Relaxed point defects in Sm2As4O9 (P-1)

Each is one defect in a periodic cell, named by the atoms that it adds and removes. Nearby atoms may have rearranged, and its site needn't be the most stable one. Unless it was free, the lattice is the bulk crystal's, which may come from another functional.

One interstitial Sm atom (As24O54Sm13, charge +2, atomic moments summing to 0.6 μB), loosely relaxed in r2SCAN:
91
Lattice="-2.5962 -5.6946 -9.23 -8.7206 7.3448 0.0192 0.4407 9.0043 -9.2181" pbc="T T T"
As -8.379 8.571 -17.663
O -1.706 4.707 -16.094
O -8.678 9.038 -16.03
As -5.515 7.143 -15.869
As -5.196 3.885 -15.761
O -2.369 0.756 -15.395
O -4.622 5.623 -15.199
O -3.963 2.964 -14.987
Sm -9.214 6.776 -14.89
Sm -10.376 10.202 -14.645
O -6.685 7.202 -14.529
O -6.271 3.818 -14.328
O -8.215 11.16 -14.313
O -8.632 5.086 -13.296
O -9.051 8.483 -13.349
O -1.8 5.032 -13.207
Sm -6.895 9.453 -13.049
Sm -4.973 2.057 -12.943
Sm -6.018 5.554 -12.857
O -2.665 1.95 -12.654
O -4.584 9.334 -12.675
Sm -8.052 12.867 -12.697
O -3.807 6.669 -12.556
O -10.676 6.646 -12.456
O -6.176 11.528 -12.265
O -4.248 4.199 -12.207
As -3.296 8.415 -11.974
As -9.74 5.14 -11.865
As -10.127 8.358 -11.921
O -6.757 3.19 -11.755
As -2.893 5.19 -11.806
O -6.769 7.544 -11.736
O -8.617 10.598 -11.659
O -4.805 0.269 -11.399
O -8.828 14.887 -11.447
As -7.687 6.788 -10.499
O -6.571 5.36 -10.441
O -8.284 12.703 -10.264
O -4.486 -1.907 -10.193
As -7.063 3.602 -10.094
As -8.93 11.019 -10.019
As -0.136 7.063 -9.79
As -5.068 -0.187 -9.734
O -5.574 3.002 -9.28
O -7.21 14.951 -9.288
O -7.442 10.26 -9.22
O -3.689 -4.334 -9.075
As -2.032 -0.667 -9.091
O -3.543 0.308 -8.886
O -5.552 7.808 -8.923
As -4.019 3.654 -8.61
As -5.798 10.857 -8.609
As -10.778 3.553 -8.514
As -4.084 7.086 -8.374
O -4.665 5.298 -8.131
O -2.492 -2.06 -7.972
O -9.705 7.498 -7.979
O -6.359 12.5 -8.045
Sm -7.504 8.216 -7.912
O -6.096 10.151 -7.023
O -4.117 3.123 -6.939
As -8.051 5.336 -6.557
O -4.219 7.344 -6.63
As -7.594 2.304 -6.515
As -1.184 5.514 -6.484
As -0.796 2.441 -6.387
O -6.792 6.554 -6.295
O -4.603 -0.883 -6.146
O -6.347 1.315 -5.837
O -6.991 4.012 -5.828
O -0.231 4.049 -5.744
Sm -4.767 5.164 -5.728
O -8.202 8.779 -5.715
Sm -2.846 -2.344 -5.59
Sm -4.106 1.302 -5.415
O -9.123 5.543 -5.157
O -1.896 2.105 -5.073
O -2.245 5.614 -5.065
Sm -5.765 8.596 -5.104
O -2.671 -0.429 -4.206
O -4.195 3.456 -4.036
O -4.604 6.767 -4.025
Sm -0.522 0.427 -3.669
Sm -1.697 3.908 -3.418
O -6.927 7.608 -3.291
O -6.277 4.989 -3.151
O -8.542 9.906 -3.088
As -5.27 3.51 -2.611
As -5.657 6.649 -2.573
O -2.208 1.648 -2.348
As -2.519 2.066 -0.688

One interstitial As atom (As25O54Sm12, charge +5), loosely relaxed in r2SCAN:
91
Lattice="-2.5962 -5.6946 -9.23 -8.7206 7.3448 0.0192 0.4407 9.0043 -9.2181" pbc="T T T"
As -8.393 8.417 -17.73
O -2.084 4.911 -16.033
O -8.427 8.813 -16.038
O -4.695 5.67 -15.65
As -5.515 7.49 -15.69
O -2.291 0.637 -15.498
O -3.748 3.031 -15.238
As -3.571 4.665 -14.897
Sm -9.163 6.69 -14.892
Sm -10.093 9.968 -14.903
O -6.456 3.756 -14.527
O -6.58 7.221 -14.305
O -8.181 11.183 -14.27
O -2.236 5.274 -13.704
O -9.007 8.483 -13.391
Sm -4.968 2.014 -13.196
O -8.676 5.059 -13.208
O -4.343 4.42 -13.149
O -2.611 2.111 -12.888
Sm -6.846 9.421 -12.835
Sm -6.385 5.551 -12.664
Sm -7.849 12.894 -12.584
O -10.697 6.74 -12.511
O -4.526 9.347 -12.497
O -4.012 6.672 -12.157
O -6.057 11.542 -12.153
As -3.097 5.182 -12.067
As -10.159 8.494 -11.998
As -9.758 5.32 -11.767
As -3.251 8.467 -11.766
O -4.797 0.346 -11.598
O -6.271 3.293 -11.646
O -8.569 10.659 -11.617
O -7.042 7.512 -11.437
O -8.697 14.843 -11.348
O -4.517 -1.807 -10.328
O -6.438 5.35 -10.255
As -6.953 3.58 -10.054
O -8.227 12.679 -10.14
As -5.215 -0.128 -9.97
As -8.91 10.985 -9.942
As -7.058 7.025 -9.757
As -0.161 7.006 -9.702
O -3.569 -4.267 -9.404
O -5.414 7.63 -9.312
O -7.497 10.184 -9.084
O -3.817 0.457 -8.999
O -5.693 2.981 -8.941
O -7.354 14.929 -8.915
As -5.847 10.775 -8.846
As -2.175 -0.162 -8.7
As -3.942 6.85 -8.694
As -2.14 -3.681 -8.613
As -4.007 3.478 -8.562
O -2.579 -1.962 -8.247
O -4.491 5.261 -8.071
O -6.301 12.35 -8.056
O -5.533 10.049 -7.167
O -2.148 0.256 -6.999
O -4.091 7.579 -7.012
As -3.732 9.393 -7.033
O -4.017 3.062 -6.882
As -1.036 5.294 -6.629
As -7.814 5.384 -6.468
As -0.72 2.185 -6.425
As -7.467 2.255 -6.435
O -6.47 6.415 -6.17
Sm -2.31 -1.718 -5.865
O -4.488 -0.905 -5.838
O -6.856 3.936 -5.788
O -0.093 3.916 -5.815
O -6.291 1.206 -5.702
Sm -4.621 5.062 -5.677
O -8.244 8.575 -5.576
Sm -3.974 1.319 -5.287
O -2.19 5.576 -5.273
Sm -6.049 8.448 -5.2
O -1.804 2.121 -5.013
O -8.839 5.599 -5.006
O -4.57 6.831 -4.101
O -2.592 -0.505 -3.971
O -4.122 3.482 -4.004
Sm -1.612 3.926 -3.53
Sm -0.469 0.489 -3.438
O -6.862 7.631 -3.19
O -6.152 5.005 -3.047
O -8.488 9.967 -2.854
As -5.535 6.689 -2.575
As -5.127 3.516 -2.534
O -2.345 1.715 -2.382
As -2.543 2.204 -0.732

One interstitial As atom (As25O54Sm12, charge +3), loosely relaxed in r2SCAN:
91
Lattice="-2.5962 -5.6946 -9.23 -8.7206 7.3448 0.0192 0.4407 9.0043 -9.2181" pbc="T T T"
As -8.389 8.614 -17.816
O -8.866 9.453 -16.251
O -10.283 11.83 -16.273
As -5.618 7.083 -15.79
As -5.312 3.882 -15.679
O -2.382 0.76 -15.245
O -4.692 5.603 -15.103
O -4.093 2.899 -14.926
Sm -9.293 6.695 -14.788
O -6.806 7.242 -14.449
O -8.497 11.167 -14.422
Sm -1.937 2.807 -14.287
O -6.402 3.803 -14.281
O -9.128 8.505 -13.293
O -8.711 5.05 -13.213
O -1.886 5.105 -13.184
Sm -6.906 9.436 -13.022
Sm -5.095 2.076 -12.805
Sm -6.2 5.569 -12.786
Sm -8.12 12.853 -12.738
O -4.58 9.312 -12.554
O -2.749 1.889 -12.368
O -4.315 4.225 -12.394
O -10.711 6.634 -12.397
O -3.932 6.686 -12.448
O -6.215 11.562 -12.395
As -9.755 5.147 -11.768
As -3.024 5.2 -11.804
As -10.107 8.296 -11.779
As -3.331 8.348 -11.827
O -8.594 10.597 -11.669
O -6.808 3.302 -11.612
O -6.851 7.638 -11.513
O -5.062 0.174 -11.411
O -6.291 5.466 -10.367
O -8.313 12.724 -10.312
O -4.577 -1.996 -10.21
As -6.73 3.758 -9.962
As -8.883 10.999 -10.003
As -0.101 7.083 -9.884
As -6.818 7.168 -9.839
As -5.037 -0.268 -9.73
O -4.995 3.123 -9.728
O -7.097 14.962 -9.58
O -5.128 7.66 -9.413
O -3.345 0.237 -9.326
O -7.41 10.378 -9.166
O -3.838 -4.406 -9.049
As -2.219 -3.778 -8.802
As -3.708 3.581 -8.625
As -5.854 11 -8.538
As -1.982 -0.445 -8.378
As -3.792 6.992 -8.415
O -4.35 5.192 -8.096
O -2.644 -2.202 -8.049
O -6.448 12.746 -7.986
As -6.236 2.411 -7.115
O -4.395 2.874 -7.038
As -8.977 2.221 -6.928
O -5.99 10.473 -6.896
O -4.255 7.393 -6.802
O -2.326 -0.017 -6.743
As -7.9 5.407 -6.689
As -0.755 2.3 -6.485
As -1.145 5.496 -6.496
O -6.732 3.935 -6.214
O -4.735 -0.929 -6.08
O -6.657 6.447 -6.123
O -0.185 3.994 -5.91
O -6.206 1.344 -5.781
O -8.247 8.7 -5.708
Sm -2.869 -2.229 -5.623
Sm -4.706 5.222 -5.637
Sm -5.946 8.583 -5.421
O -9.037 5.315 -5.325
Sm -3.918 1.147 -5.248
O -1.854 2.198 -5.072
O -2.252 5.558 -5.101
O -2.679 -0.536 -4.065
O -4.623 6.898 -4.083
O -4.171 3.452 -4.044
Sm -0.519 0.469 -3.718
Sm -1.704 3.89 -3.426
O -6.965 7.668 -3.392
O -6.266 5.021 -3.35
O -8.555 9.882 -2.889
As -5.325 3.547 -2.686
As -5.722 6.713 -2.671
O -2.275 1.612 -2.392
O -9.282 5.868 -2.327
As -2.66 2.012 -0.753

One interstitial As atom (As25O54Sm12, charge +2, atomic moments summing to 0.7 μB), loosely relaxed in r2SCAN:
91
Lattice="-2.5962 -5.6946 -9.23 -8.7206 7.3448 0.0192 0.4407 9.0043 -9.2181" pbc="T T T"
O -3.578 4.621 -18.204
As -8.381 8.667 -17.791
O -8.931 9.574 -16.307
O -1.914 4.587 -16.139
As -5.634 7.074 -15.782
As -5.341 3.876 -15.674
O -2.376 0.752 -15.265
O -4.735 5.601 -15.068
O -4.134 2.865 -14.941
Sm -9.301 6.688 -14.755
Sm -1.932 2.847 -14.405
O -6.815 7.253 -14.438
O -8.446 11.19 -14.411
O -6.415 3.787 -14.26
O -9.117 8.539 -13.329
O -8.689 5.042 -13.187
O -1.87 5.097 -13.163
Sm -6.89 9.437 -12.999
Sm -5.082 2.069 -12.828
Sm -6.198 5.56 -12.781
Sm -8.128 12.848 -12.725
O -4.562 9.309 -12.564
O -3.923 6.681 -12.451
O -2.743 1.914 -12.441
O -4.315 4.225 -12.405
O -10.691 6.645 -12.434
O -6.215 11.559 -12.349
As -9.757 5.154 -11.76
As -3.023 5.189 -11.8
As -10.112 8.336 -11.827
As -3.309 8.347 -11.846
O -6.771 3.259 -11.573
O -8.578 10.584 -11.64
O -6.858 7.618 -11.505
O -5.044 0.18 -11.436
O -6.27 5.45 -10.366
O -8.34 12.721 -10.3
O -4.611 -1.987 -10.234
As -8.874 10.988 -9.979
As -6.652 3.728 -9.926
As -0.081 7.093 -9.877
As -5.036 -0.253 -9.752
As -6.806 7.144 -9.832
O -4.936 3.118 -9.697
O -7.057 14.925 -9.646
O -3.343 0.236 -9.355
O -5.127 7.665 -9.417
O -7.385 10.41 -9.136
As -2.36 -3.858 -8.632
As -3.646 3.581 -8.563
As -5.835 11.046 -8.511
As -1.994 -0.474 -8.399
As -3.783 6.993 -8.421
O -2.714 -2.169 -8.06
O -4.335 5.224 -8.115
O -6.432 12.793 -7.945
As -6.355 2.28 -7.113
O -4.215 2.951 -6.986
As -8.853 2.318 -6.927
O -5.963 10.496 -6.875
O -2.316 -0.014 -6.764
O -4.256 7.402 -6.808
As -7.913 5.41 -6.697
As -0.749 2.282 -6.497
As -1.137 5.484 -6.514
O -6.727 3.912 -6.306
O -4.74 -0.938 -6.1
O -6.646 6.416 -6.122
O -0.175 3.982 -5.935
O -6.176 1.328 -5.7
Sm -4.7 5.165 -5.681
O -8.23 8.684 -5.732
Sm -2.882 -2.267 -5.642
Sm -5.938 8.555 -5.427
Sm -3.895 1.149 -5.288
O -9.026 5.318 -5.312
O -1.819 2.178 -5.064
O -2.243 5.535 -5.122
O -2.664 -0.542 -4.081
O -4.613 6.872 -4.108
O -4.165 3.445 -4.03
Sm -0.514 0.463 -3.725
Sm -1.7 3.881 -3.434
O -6.274 5.01 -3.374
O -6.952 7.659 -3.404
O -8.542 9.888 -2.919
As -5.324 3.559 -2.68
As -5.704 6.695 -2.697
O -2.254 1.609 -2.402
O -9.295 5.869 -2.32
As -2.731 2.03 -0.787

O in place of one Sm atom (As24O55Sm11, charge +1), loosely relaxed in r2SCAN:
90
Lattice="-2.5962 -5.6946 -9.23 -8.7206 7.3448 0.0192 0.4407 9.0043 -9.2181" pbc="T T T"
As -8.26 8.641 -17.674
O -1.562 4.658 -16.25
O -8.819 9.018 -16.077
As -5.268 3.927 -15.7
As -5.393 7.096 -15.621
O -4.031 2.911 -15.042
O -4.707 5.606 -14.973
Sm -9.152 6.812 -15.014
Sm -1.719 2.95 -14.714
O -6.629 7.277 -14.37
O -6.353 3.758 -14.291
O -8.247 11.106 -14.282
O -9.102 8.488 -13.41
O -8.666 5.114 -13.343
O -1.807 4.913 -13.112
Sm -5.025 2.102 -12.952
Sm -6.99 9.417 -12.873
O -2.732 1.919 -12.734
Sm -6.178 5.502 -12.701
Sm -8.22 12.864 -12.733
O -10.784 6.633 -12.61
O -4.682 9.279 -12.453
O -4.316 4.173 -12.283
O -4.02 6.648 -12.284
O -6.222 11.596 -12.347
As -9.8 5.185 -11.975
As -10.189 8.337 -11.996
As -2.932 5.101 -11.809
As -3.488 8.255 -11.747
O -6.751 3.248 -11.59
O -8.644 10.505 -11.573
O -5.03 0.222 -11.497
O -6.952 7.511 -11.452
O -8.893 14.891 -11.349
O -4.497 -1.93 -10.291
O -6.333 5.369 -10.265
O -8.251 12.681 -10.297
As -6.867 3.651 -9.908
As -8.722 10.939 -9.907
As -4.921 -0.195 -9.812
As -6.856 7.07 -9.771
As -8.701 14.367 -9.7
O -3.196 0.333 -9.598
O -6.99 14.909 -9.507
O -5.172 7.638 -9.417
O -7.095 10.277 -9.441
O -3.42 -4.227 -9.284
O -5.289 2.932 -9.348
As -1.79 -0.355 -8.775
As -5.635 10.848 -8.588
As -3.848 3.532 -8.477
As -10.617 3.795 -8.494
As -3.819 6.926 -8.441
O -6.19 12.571 -8.181
O -4.475 5.231 -8.093
O -2.539 -1.772 -8.05
O -1.932 1.104 -7.457
O -5.977 10.395 -6.933
O -4.192 3.069 -6.817
O -4.188 7.423 -6.824
O -0.467 3.616 -6.75
As -1.335 5.438 -6.712
As -7.608 2.255 -6.466
As -0.922 2.004 -6.393
As -8.038 5.509 -6.434
O 0.131 6.142 -6.193
O -6.589 6.455 -6.246
O -4.338 -0.818 -5.941
O -7.05 3.968 -5.897
O -8.318 8.457 -5.887
O -6.367 1.246 -5.732
Sm -4.812 5.136 -5.663
Sm -5.899 8.552 -5.464
O -3.153 -1.406 -5.267
O -2.287 5.343 -5.231
Sm -4.215 1.468 -5.119
O -1.919 2.078 -5.011
O -8.842 5.723 -4.896
O -2.833 -0.498 -4.183
O -4.591 6.873 -4.123
O -4.205 3.498 -3.887
Sm -9.184 7.681 -3.565
Sm -1.746 3.877 -3.419
O -6.898 7.737 -3.379
O -6.276 5.079 -3.26
O -8.532 9.899 -3.275
As -5.638 6.769 -2.669
As -5.418 3.626 -2.54
O -2.218 1.584 -2.388
As -2.386 2.014 -0.697

O in place of one Sm atom (As24O55Sm11, charge -1), loosely relaxed in r2SCAN:
90
Lattice="-2.5962 -5.6946 -9.23 -8.7206 7.3448 0.0192 0.4407 9.0043 -9.2181" pbc="T T T"
As -8.296 8.646 -17.654
O -1.647 4.505 -16.361
O -8.68 9.052 -16.018
As -5.261 3.912 -15.686
As -5.444 7.047 -15.625
O -2.381 0.795 -15.441
O -4.009 2.964 -14.98
O -4.751 5.578 -14.945
Sm -9.238 6.824 -14.932
Sm -1.688 2.984 -14.709
O -6.646 7.27 -14.351
O -6.348 3.724 -14.276
O -8.171 11.165 -14.306
O -9.066 8.53 -13.351
O -8.637 5.112 -13.305
O -1.773 4.953 -13.066
Sm -4.996 2.064 -12.97
Sm -6.911 9.444 -12.961
O -2.701 1.935 -12.659
Sm -6.173 5.486 -12.704
Sm -8.143 12.889 -12.707
O -4.605 9.297 -12.581
O -10.696 6.664 -12.519
O -6.175 11.585 -12.295
O -4.298 4.166 -12.234
O -4.038 6.647 -12.247
As -9.729 5.189 -11.893
As -10.14 8.378 -11.92
As -2.929 5.127 -11.778
As -3.448 8.285 -11.822
O -5.04 0.169 -11.566
O -6.734 3.247 -11.598
O -8.52 10.541 -11.551
O -6.915 7.555 -11.481
O -4.495 -2.043 -10.467
O -6.389 5.387 -10.269
O -8.294 12.742 -10.279
As -5.013 -0.351 -9.901
As -6.97 3.669 -9.936
As -8.87 11.023 -9.932
As -6.928 7.096 -9.804
As -0.034 7.131 -9.781
O -3.375 0.228 -9.506
O -5.269 7.685 -9.358
O -7.06 14.987 -9.412
O -3.628 -4.397 -9.314
O -5.475 2.962 -9.198
O -7.451 10.34 -9.039
As -2.115 -3.621 -8.596
As -3.886 3.55 -8.61
As -5.804 10.909 -8.594
As -3.842 6.982 -8.493
As -2.089 -0.484 -8.402
O -4.432 5.268 -8.178
O -6.313 12.618 -8.128
O -2.908 -2.063 -8.006
O -2.407 0.469 -6.995
O -4.032 3.13 -6.923
O -4.15 7.429 -6.851
O -5.842 10.456 -6.912
As -0.775 2.23 -6.591
As -1.108 5.449 -6.599
As -7.532 2.265 -6.511
As -7.97 5.47 -6.501
O -6.545 6.457 -6.315
O -6.93 3.968 -5.984
O -4.431 -0.934 -5.878
O -0.153 4.012 -5.921
O -8.237 8.623 -5.858
O -6.271 1.279 -5.795
Sm -4.714 5.152 -5.74
Sm -5.903 8.559 -5.497
Sm -3.969 1.364 -5.415
O -3.238 -1.588 -5.242
O -2.235 5.574 -5.209
O -1.791 2.142 -5.115
O -8.773 5.675 -4.963
O -2.799 -0.645 -4.247
O -4.579 6.866 -4.155
O -4.158 3.461 -4.064
Sm -9.163 7.739 -3.766
Sm -1.617 3.893 -3.601
O -6.884 7.704 -3.447
O -6.224 5.044 -3.306
O -8.476 9.888 -3.105
As -5.278 3.587 -2.663
As -5.635 6.74 -2.719
O -2.215 1.478 -2.555
O -9.24 5.942 -2.219
As -2.481 1.941 -0.887

O in place of one Sm atom (As24O55Sm11, charge -3), loosely relaxed in r2SCAN:
90
Lattice="-2.5962 -5.6946 -9.23 -8.7206 7.3448 0.0192 0.4407 9.0043 -9.2181" pbc="T T T"
As -8.321 8.61 -17.591
O -10.22 11.871 -16.352
O -8.716 9.054 -15.972
As -5.835 7.037 -15.944
As -5.265 4.027 -15.718
O -2.438 0.82 -15.4
O -4.858 5.717 -15.064
O -3.989 3.091 -15.014
Sm -9.284 6.844 -14.856
Sm -1.693 3.028 -14.687
O -6.789 7.337 -14.409
O -6.36 3.768 -14.306
O -8.195 11.217 -14.278
O -8.622 5.141 -13.259
O -9.097 8.588 -13.321
Sm -5.011 2.084 -13.041
O -1.749 4.938 -13.023
Sm -6.911 9.472 -12.967
Sm -6.106 5.615 -12.853
O -4.629 9.149 -12.724
Sm -8.152 12.902 -12.652
O -2.726 1.979 -12.639
O -10.687 6.699 -12.492
O -4.315 4.2 -12.343
O -3.958 6.637 -12.161
O -6.174 11.587 -12.169
As -9.734 5.215 -11.868
As -10.167 8.421 -11.897
As -2.942 5.091 -11.763
As -3.437 8.327 -11.783
O -4.96 0.191 -11.627
O -6.723 3.169 -11.621
O -6.886 7.57 -11.488
O -8.538 10.559 -11.527
O -4.447 -1.958 -10.414
O -6.298 5.372 -10.38
O -8.323 12.742 -10.229
As -6.861 3.663 -9.978
As -4.984 -0.25 -9.935
As -8.858 11.001 -9.896
As -6.912 7.027 -9.838
As -0.039 7.128 -9.713
O -3.33 0.289 -9.507
O -7.065 14.986 -9.353
O -5.33 2.942 -9.336
O -5.317 7.651 -9.273
O -3.628 -4.337 -9.196
O -7.398 10.306 -9.089
As -1.929 -0.483 -8.615
As -3.81 3.512 -8.555
As -10.733 3.688 -8.617
As -5.812 10.938 -8.522
As -3.862 6.942 -8.45
O -2.668 -2.03 -8.084
O -4.439 5.216 -8.128
O -6.443 12.615 -8.087
O -2.106 0.444 -7.151
O -5.161 -0.715 -6.902
O -4.053 3.017 -6.917
O -5.942 10.457 -6.857
O -4.151 7.409 -6.819
As -0.849 2.098 -6.592
As -1.109 5.396 -6.565
As -7.517 2.293 -6.463
As -7.998 5.539 -6.452
O -6.529 6.463 -6.292
O -6.968 4.018 -6.011
O -0.204 4.022 -5.793
O -8.265 8.55 -5.842
Sm -4.733 5.066 -5.697
Sm -3.99 0.802 -5.627
O -6.267 1.45 -5.618
Sm -5.909 8.548 -5.47
O -2.298 5.562 -5.229
O -3.171 -1.252 -5.141
O -1.868 2.007 -5.13
O -8.727 5.699 -4.88
O -4.593 6.845 -4.155
O -4.146 3.533 -3.954
O -2.64 -0.586 -3.934
Sm -9.186 7.753 -3.711
Sm -1.683 3.833 -3.632
O -6.87 7.73 -3.4
O -6.255 5.049 -3.262
O -8.47 9.917 -3.113
As -5.623 6.746 -2.699
As -5.275 3.615 -2.587
O -2.166 1.572 -2.442
O -9.222 5.957 -2.136
As -2.455 2.043 -0.798

O in place of one Sm atom (As24O55Sm11, charge -5), loosely relaxed in r2SCAN:
90
Lattice="-2.5962 -5.6946 -9.23 -8.7206 7.3448 0.0192 0.4407 9.0043 -9.2181" pbc="T T T"
As -8.255 8.522 -17.583
O -8.599 8.933 -15.955
As -5.225 3.964 -15.815
As -5.579 7.153 -15.737
O -4.008 2.968 -15.183
O -4.554 5.679 -15.233
Sm -9.787 7.216 -14.839
O -6.359 3.967 -14.429
O -6.525 7.309 -14.266
O -8.164 11.177 -14.222
O -2.928 0.262 -13.72
O -8.742 5.337 -13.321
Sm -4.345 1.912 -13.194
O -1.756 5.441 -13.06
O -9.063 8.403 -13.052
Sm -6.962 9.465 -13.027
Sm -6.192 5.522 -12.772
Sm -8.077 12.894 -12.704
O -4.573 9.373 -12.636
O -4.226 4.205 -12.482
O -4.006 6.696 -12.431
O -6.137 11.608 -12.227
As -3.342 8.384 -11.908
As -9.606 5.097 -11.781
As -2.986 5.228 -11.827
O -2.587 2.054 -11.723
O -4.999 0.187 -11.617
O -6.853 3.364 -11.638
O -10.576 6.62 -11.563
O -8.556 10.737 -11.64
O -6.81 7.634 -11.472
As -9.901 8.444 -11.489
O -4.416 -1.975 -10.476
O -6.34 5.444 -10.305
O -8.279 12.802 -10.261
As -5.161 -0.362 -9.983
As -7.062 3.777 -9.981
As -8.801 11.055 -9.966
As -6.842 7.16 -9.822
As -8.694 14.538 -9.753
O -5.164 7.684 -9.407
O -7.29 10.297 -9.343
O -7.008 14.979 -9.301
O -5.626 2.983 -9.22
O -3.769 0.387 -9.097
O -3.578 -4.279 -8.976
As -10.656 3.779 -8.654
As -4.014 3.532 -8.632
As -5.75 10.874 -8.578
As -2.171 -0.232 -8.514
As -3.851 6.924 -8.43
O -2.707 -1.933 -8.255
O -4.581 5.247 -8.135
O -6.342 12.532 -8.117
O -0.141 6.19 -7.241
As -1.381 5.035 -7.075
O -4.138 3.024 -6.977
O -10.413 3.464 -6.992
O -6.017 10.257 -7.012
O -4.268 7.458 -6.86
O -2.292 0.095 -6.803
As -7.979 5.52 -6.57
As -0.772 2.106 -6.524
As -7.698 2.237 -6.485
O -4.636 -0.864 -6.196
O -0.244 3.847 -6.09
O -6.602 6.48 -6.145
O -7.048 4.015 -6.044
O -6.335 1.342 -5.81
Sm -2.765 -2.231 -5.716
Sm -4.773 5.108 -5.678
O -2.485 5.342 -5.697
O -8.21 8.574 -5.746
Sm -4.015 1.238 -5.431
Sm -5.846 8.621 -5.445
O -1.817 2.11 -5.065
O -9.033 5.618 -5.132
O -4.411 6.937 -4.188
O -2.679 -0.507 -4.101
O -4.146 3.396 -4.085
Sm -1.375 4.163 -3.754
Sm -9.175 7.787 -3.684
O -6.092 5.072 -3.361
O -6.785 7.726 -3.399
O -8.443 9.964 -3.132
As -5.446 6.816 -2.752
As -5.204 3.589 -2.672
O -2.067 1.339 -2.235
O -8.998 5.98 -2.239
As -2.388 2.042 -0.711

O in place of one Sm atom (As24O55Sm11, charge -2, atomic moments summing to 0.9 μB), loosely relaxed in r2SCAN:
90
Lattice="-2.5962 -5.6946 -9.23 -8.7206 7.3448 0.0192 0.4407 9.0043 -9.2181" pbc="T T T"
As -8.304 8.636 -17.609
O -1.61 4.491 -16.363
O -8.719 9.072 -15.992
As -5.686 7.079 -15.835
As -5.254 4.009 -15.687
O -2.423 0.793 -15.39
O -4.003 3.038 -14.981
O -4.831 5.675 -15.002
Sm -9.251 6.838 -14.881
Sm -1.706 3.01 -14.678
O -6.787 7.309 -14.391
O -6.361 3.756 -14.288
O -8.228 11.227 -14.283
O -8.648 5.137 -13.265
O -9.1 8.573 -13.327
Sm -5.013 2.09 -13.001
O -1.763 4.964 -13.022
Sm -6.921 9.463 -13.003
Sm -6.151 5.573 -12.812
O -4.569 9.223 -12.742
Sm -8.142 12.902 -12.661
O -2.728 1.978 -12.61
O -10.715 6.696 -12.51
O -4.317 4.204 -12.297
O -3.991 6.663 -12.21
O -6.178 11.571 -12.216
As -9.752 5.236 -11.868
As -10.163 8.406 -11.895
As -2.947 5.116 -11.759
As -3.464 8.317 -11.791
O -5.045 0.164 -11.591
O -6.755 3.245 -11.631
O -6.864 7.608 -11.489
O -8.539 10.556 -11.545
O -4.503 -2.023 -10.437
O -6.327 5.415 -10.348
O -8.307 12.741 -10.242
As -6.892 3.703 -9.975
As -4.986 -0.309 -9.911
As -8.843 11.002 -9.91
As -6.883 7.099 -9.828
As -0.027 7.127 -9.724
O -3.316 0.221 -9.573
O -5.347 2.972 -9.36
O -7.043 14.982 -9.404
O -3.599 -4.397 -9.308
O -5.247 7.692 -9.329
O -7.378 10.32 -9.098
As -3.829 3.551 -8.605
As -10.77 3.675 -8.601
As -2.008 -0.509 -8.5
As -3.827 6.972 -8.46
As -5.783 10.939 -8.544
O -4.432 5.251 -8.168
O -2.775 -2.084 -8.066
O -6.383 12.627 -8.097
O -2.314 0.41 -7.072
O -4.082 3.074 -6.949
O -5.905 10.462 -6.877
O -4.154 7.404 -6.825
As -1.12 5.418 -6.57
O -4.928 -0.746 -6.48
As -0.793 2.184 -6.542
As -7.589 2.341 -6.487
As -8.007 5.56 -6.454
O -6.541 6.492 -6.303
O -6.986 4.041 -6.006
O -0.197 3.99 -5.857
O -8.234 8.611 -5.799
O -6.323 1.456 -5.708
Sm -4.743 5.118 -5.728
Sm -4.031 1.116 -5.611
Sm -5.893 8.563 -5.458
O -2.278 5.553 -5.21
O -1.85 2.058 -5.11
O -2.897 -1.597 -5.049
O -8.735 5.721 -4.879
O -4.581 6.852 -4.155
O -2.633 -0.673 -4.11
O -4.173 3.457 -4.06
Sm -9.146 7.772 -3.69
Sm -1.687 3.842 -3.608
O -6.862 7.712 -3.386
O -6.224 5.034 -3.283
O -8.488 9.919 -3.076
As -5.606 6.728 -2.698
As -5.259 3.571 -2.648
O -2.221 1.506 -2.505
O -9.263 5.946 -2.155
As -2.47 1.962 -0.838
